Relaxed crystal structures

TaCuSi (Pnma), no spin, relaxed in r2SCAN:
{"group": "Pnma", "cell": {"a": 6.236, "b": 3.677, "c": 7.202}, "sites": [["Ta", "4c", 0.0154, 0.25, 0.1689], ["Cu", "4c", 0.1574, 0.25, 0.5725], ["Si", "4c", 0.2821, 0.25, 0.8808]]}
